Relaxed structures: Pbam Ca2SnO4(101) on P42/mnm SnO2(110)

1 cell of Ca2SnO4(101) on 3 of SnO2(110), with [10-1] along [1-10]; the film is strained by +1.6% and −0.7% in the plane and −0.3% along its normal. The learned potential PET-MAD placed the film on the substrate, for up to three pairs of terminations. DFT then relaxed up to 6 Å on each side of the interface, with the rest of the substrate held and the rest of the film rigid, and the same atoms of each slab alone.

The interface (26 Ca, 124 O and 49 Sn atoms), relaxed in r2SCAN+rVV10:
199
Lattice="0 6.7203 0 -9.6145 0 0 0 0 51.84" pbc="T T F"
O -6.411 0 6.678
O -3.206 0 6.678
O -0.001 0 6.678
O -8.013 4.6 7.849
O -4.808 4.6 7.849
O -1.603 4.6 7.849
Sn -8.012 6.716 7.844
Sn -4.808 6.716 7.844
Sn -1.603 6.716 7.844
O -8.012 2.111 7.851
O -4.807 2.111 7.851
O -1.602 2.111 7.851
Sn -6.411 3.356 8.114
Sn -3.206 3.356 8.114
Sn -0.001 3.356 8.114
O -9.613 6.716 9.291
O -6.408 6.716 9.291
O -3.203 6.716 9.291
O -6.41 3.359 10.107
O -3.205 3.359 10.107
O -0.001 3.359 10.107
Sn -6.41 6.718 11.338
Sn -3.205 6.718 11.338
Sn 0 6.718 11.338
O -8.012 1.313 11.384
O -4.807 1.313 11.384
O -1.602 1.313 11.384
Sn -8.012 3.358 11.427
Sn -4.808 3.358 11.427
Sn -1.603 3.358 11.427
O -8.012 5.403 11.386
O -4.807 5.403 11.386
O -1.603 5.403 11.386
O -6.41 3.36 12.684
O -3.205 3.36 12.684
O 0 3.36 12.684
O -6.41 0 13.432
O -3.205 0 13.432
O 0 0 13.432
Sn -8.012 0 14.738
Sn -4.807 0 14.738
Sn -1.602 0 14.738
O -8.012 2.054 14.738
O -4.807 2.054 14.738
O -1.602 2.054 14.738
Sn -6.41 3.36 14.738
Sn -3.205 3.36 14.738
Sn 0 3.36 14.738
O -8.012 4.666 14.738
O -4.807 4.666 14.738
O -1.602 4.666 14.738
O -6.41 0 16.044
O -3.205 0 16.044
O 0 0 16.044
O -6.41 3.36 16.792
O -3.205 3.36 16.792
O 0 3.36 16.792
Sn -6.41 0 18.098
Sn -3.205 0 18.098
Sn 0 0 18.098
O -8.012 1.306 18.098
O -4.807 1.306 18.098
O -1.602 1.306 18.098
Sn -8.012 3.36 18.098
Sn -4.807 3.36 18.098
Sn -1.602 3.36 18.098
O -8.012 5.414 18.098
O -4.807 5.414 18.098
O -1.602 5.414 18.098
O -6.41 3.36 19.404
O -3.205 3.36 19.404
O 0 3.36 19.404
O -6.41 0 20.152
O -3.205 0 20.152
O 0 0 20.152
Sn -4.806 0.004 21.384
O -4.8 2.052 21.412
Sn -8.025 0 21.472
Sn -1.591 0.005 21.451
O -8.015 2.048 21.453
O -1.612 2.055 21.459
Sn -6.401 3.355 21.482
Sn -3.217 3.36 21.476
Sn -0.001 3.367 21.453
O -8.003 4.673 21.453
O -4.802 4.677 21.452
O -1.622 4.674 21.466
O -6.361 0.034 22.72
O -3.232 0.043 22.728
O -0.025 6.692 22.804
O -6.348 3.317 23.517
O -3.266 3.329 23.549
O -0.013 3.38 23.472
Sn -6.413 0.04 24.709
Sn -3.212 0.119 24.71
O -7.931 5.429 24.708
O -8.002 1.278 24.77
Sn -8.008 3.334 24.829
Sn -1.626 3.358 24.804
O -1.589 1.298 24.897
O -1.737 5.462 24.933
Sn -9.59 6.634 24.912
Sn -4.811 3.442 25.016
O -4.779 5.545 24.989
O -4.827 1.331 25.071
O -0.043 3.503 26.04
O -6.463 3.587 26.101
O -3.148 3.446 26.222
O -9.514 6.331 26.874
O -8.034 1.946 27.625
Ca -1.764 5.021 27.568
Sn -0.221 1.348 28.005
Ca -7.816 4.153 27.956
O -2.107 0.611 28.075
O -0.882 3.223 28.684
Ca -3.37 2.445 28.862
O -5.486 3.404 28.896
O -6.864 6.018 28.882
Ca -6.739 1.583 29.39
O -3.169 4.816 29.439
Sn -5.128 5.285 29.496
O -4.556 0.568 30.034
O -9.509 0.901 29.997
O -8.087 3.59 30.269
Ca -2.118 6.675 30.433
Sn -0.325 2.931 30.701
Ca -8.202 5.874 30.859
O -2.207 2.237 31.024
O -0.813 4.872 31.441
O -5.51 5.094 31.497
O -6.953 1.012 31.678
Ca -3.311 4.082 31.877
Sn -5.078 0.386 32.115
Ca -6.857 3.32 32.243
O -3.21 6.413 32.476
O -9.451 2.591 32.744
O -4.631 2.334 32.839
O -8.041 5.236 33.105
Ca -2.045 1.566 33.294
Sn -0.295 4.552 33.492
Ca -8.163 0.82 33.69
O -2.167 3.872 33.881
O -5.575 0.051 34.145
O -0.767 6.511 34.254
O -6.968 2.691 34.519
Ca -3.362 5.754 34.715
Sn -5.103 2.013 34.908
Ca -6.843 4.994 35.101
O -3.237 1.335 35.297
O -9.44 4.236 35.563
O -4.631 3.975 35.671
O -8.041 0.157 35.937
Ca -2.045 3.207 36.127
Sn -0.295 6.193 36.325
Ca -8.163 2.462 36.522
O -2.167 5.513 36.713
O -5.575 1.693 36.977
O -0.767 1.433 37.087
O -6.968 4.333 37.351
Ca -3.362 0.676 37.547
Sn -5.103 3.655 37.741
Ca -6.843 6.636 37.933
O -3.237 2.977 38.13
O -9.44 5.877 38.395
O -4.631 5.617 38.504
O -8.041 1.799 38.769
Ca -2.045 4.849 38.959
Sn -0.295 1.115 39.157
Ca -8.163 4.104 39.354
O -2.167 0.435 39.545
O -5.575 3.334 39.81
O -0.767 3.074 39.919
O -6.985 5.978 40.156
Ca -3.317 2.362 40.409
Sn -5.118 5.283 40.541
Ca -6.88 1.581 40.736
O -3.26 4.647 40.996
O -4.685 0.6 41.148
O -9.396 0.802 41.209
O -8.001 3.436 41.587
Ca -2.005 6.506 41.806
Sn -0.26 2.736 41.989
Ca -8.126 5.737 42.151
O -2.118 2.072 42.42
O -0.723 4.726 42.564
O -5.653 5.099 42.596
Sn -5.062 0.406 43.15
O -7.02 0.892 43.105
Ca -3.434 4.047 43.369
Ca -6.846 3.31 43.613
O -3.358 6.339 43.739
O -4.746 2.239 43.964
O -9.25 2.554 44.033
O -8.056 5.077 44.514
Sn -0.404 4.554 44.605
Ca -2.232 1.409 44.698
Ca -8.39 0.612 44.924
O -0.742 6.498 45.085
O -2.029 3.631 45.168

The strained slab of Pbam Ca2SnO4(101) alone (26 Ca, 52 O and 13 Sn atoms), relaxed in r2SCAN+rVV10:
91
Lattice="0 6.7203 0 -9.6145 0 0 0 0 30.72" pbc="T T F"
O -8.185 2.041 6.515
O -9.467 5.899 6.604
Ca -1.816 5.054 6.766
Ca -7.977 4.262 7
Sn -0.193 1.119 7.079
O -2.148 0.587 7.175
O -0.967 3.114 7.648
O -5.477 3.439 7.73
O -6.851 6.053 7.939
Ca -3.37 2.357 8.072
Ca -6.79 1.63 8.322
Sn -5.15 5.273 8.531
O -3.199 4.777 8.573
O -4.561 0.572 9.088
O -9.483 0.948 9.11
O -8.097 3.602 9.259
Ca -2.092 6.651 9.528
Sn -0.341 2.938 9.694
Ca -8.204 5.888 9.876
O -2.213 2.233 10.095
O -0.818 4.871 10.465
O -5.534 5.073 10.525
O -6.956 1.029 10.686
Ca -3.335 4.087 10.946
Sn -5.098 0.389 11.145
Ca -6.901 3.314 11.276
O -3.23 6.412 11.522
O -9.449 2.611 11.762
O -4.639 2.337 11.873
O -8.049 5.238 12.138
Ca -2.052 1.568 12.328
Sn -0.303 4.554 12.526
Ca -8.171 0.823 12.723
O -2.174 3.875 12.914
O -5.583 0.054 13.179
O -0.775 6.514 13.288
O -6.976 2.694 13.552
Ca -3.37 5.757 13.748
Sn -5.111 2.016 13.942
Ca -6.851 4.997 14.134
O -3.245 1.338 14.331
O -9.448 4.238 14.597
O -4.639 3.978 14.705
O -8.049 0.16 14.97
Ca -2.052 3.21 15.16
Sn -0.303 6.196 15.358
Ca -8.171 2.465 15.555
O -2.174 5.516 15.747
O -5.583 1.695 16.011
O -0.775 1.435 16.12
O -6.976 4.335 16.384
Ca -3.37 0.678 16.581
Sn -5.111 3.658 16.774
Ca -6.851 6.638 16.966
O -3.245 2.979 17.163
O -9.448 5.88 17.429
O -4.639 5.62 17.537
O -8.049 1.801 17.802
Ca -2.052 4.851 17.992
Sn -0.303 1.117 18.19
Ca -8.171 4.106 18.387
O -2.174 0.438 18.579
O -5.583 3.337 18.843
O -0.775 3.077 18.952
O -6.993 5.98 19.189
Ca -3.325 2.365 19.442
Sn -5.126 5.286 19.574
Ca -6.888 1.584 19.769
O -3.268 4.649 20.029
O -4.692 0.602 20.181
O -9.403 0.804 20.242
O -8.008 3.439 20.621
Ca -2.012 6.508 20.839
Sn -0.267 2.738 21.022
Ca -8.134 5.739 21.184
O -2.126 2.074 21.454
O -0.731 4.729 21.597
O -5.66 5.101 21.63
O -7.028 0.895 22.139
Sn -5.07 0.409 22.183
Ca -3.442 4.049 22.402
Ca -6.854 3.312 22.646
O -3.366 6.342 22.773
O -4.753 2.241 22.997
O -9.258 2.557 23.067
O -8.064 5.08 23.547
Sn -0.412 4.557 23.638
Ca -2.24 1.411 23.731
Ca -8.398 0.615 23.957
O -0.749 6.501 24.119
O -2.037 3.633 24.201
